Relaxed point defects in Al4B6O15 (R3)

Each is one defect in a periodic cell, named by the atoms that it adds and removes. Nearby atoms may have rearranged, and its site needn't be the most stable one. Unless it was free, the lattice is the bulk crystal's, which may come from another functional.

One O vacancy (Al16B24O59), relaxed in HSE06:
99
Lattice="5.7359 -3.3116 -8.6207 0 6.6233 -8.6207 11.4719 6.6233 -8.6207" pbc="T T T"
O 15.748 9.359 -23.445
B 15.34 10.355 -22.583
O 13.041 6.98 -21.2
O 15.813 7.135 -20.767
Al 11.491 6.59 -20.285
Al 14.292 6.387 -19.909
O 12.686 5.657 -19.091
O 10.032 6.043 -19.127
O 11.739 8.148 -19.117
O 14.064 7.926 -18.776
O 15.499 5.94 -18.602
B 9.605 7.035 -18.271
B 15.728 4.677 -18.182
B 12.026 4.793 -18.228
B 12.806 8.021 -18.249
O 7.296 3.658 -16.892
O 16.114 4.492 -16.886
O 12.04 5.012 -16.858
O 9.758 6.9 -16.902
O 12.578 7.94 -16.889
O 10.987 11.706 -16.907
O 9.76 9.228 -16.465
O 10.078 3.764 -16.404
O 14.61 6.815 -16.446
Al 5.725 3.304 -15.986
B 11.017 4.641 -15.98
B 13.39 7.213 -16.028
B 9.987 7.966 -16.041
Al 8.529 3.058 -15.587
Al 9.855 10.927 -15.609
O 6.923 2.332 -14.835
O 5.942 4.836 -14.81
O 10.942 5.062 -14.69
O 13.029 6.955 -14.735
O 10.369 7.786 -14.74
O 8.275 4.624 -14.494
O 14.799 4.883 -14.475
O 11.301 10.358 -14.488
O 8.861 10.104 -14.3
O 9.59 2.605 -14.16
B 6.3 1.458 -13.969
B 7.019 4.711 -13.958
B 7.649 10.531 -13.886
B 9.949 1.346 -13.833
Al 11.449 6.587 -13.831
Al 10.286 9.165 -13.453
Al 9.675 4.327 -13.289
O 12.67 5.615 -12.67
O 11.706 8.142 -12.664
O 6.363 1.657 -12.601
O 4.056 3.59 -12.594
O 6.852 4.589 -12.594
O 10.017 6.079 -12.632
O 5.278 8.386 -12.583
O 10.389 1.163 -12.549
O 11.226 3.749 -12.302
O 9.062 8.214 -12.306
O 4.016 5.916 -12.143
B 7.848 3.982 -11.806
B 12.002 4.782 -11.807
B 9.59 7.068 -11.777
B 5.326 1.343 -11.739
B 4.28 4.656 -11.736
Al 4.125 7.609 -11.294
Al 10.367 2.506 -11.249
O 7.422 3.66 -10.518
O 5.292 1.781 -10.442
O 4.673 4.483 -10.436
O 12.063 5.005 -10.441
O 9.759 6.921 -10.411
O 9.099 1.573 -10.184
O 5.571 7.065 -10.142
O 10.07 3.811 -10.013
O 3.135 6.8 -9.974
Al 5.806 3.322 -9.578
B 11.031 4.665 -9.583
B 1.915 7.215 -9.568
Al 8.564 3.062 -9.166
Al 4.144 1.022 -9.134
Al 4.556 5.85 -9.128
O 6.971 2.338 -8.385
O 6.004 4.836 -8.38
O 4.33 2.748 -8.341
O 5.587 0.44 -8.014
O 8.322 4.591 -8.018
O 3.345 4.877 -7.989
B 6.308 1.491 -7.509
B 3.896 3.732 -7.478
B 7.06 4.709 -7.501
Al 4.552 -0.757 -6.985
O 6.333 1.72 -6.139
O 4.069 3.605 -6.102
O 6.843 4.637 -6.131
O 4.339 0.509 -5.676
B 5.308 1.357 -5.271
Al 2.802 -0.265 -4.831
O 2.57 1.27 -3.698
B 1.304 1.389 -3.182
O 1.099 1.308 -1.812
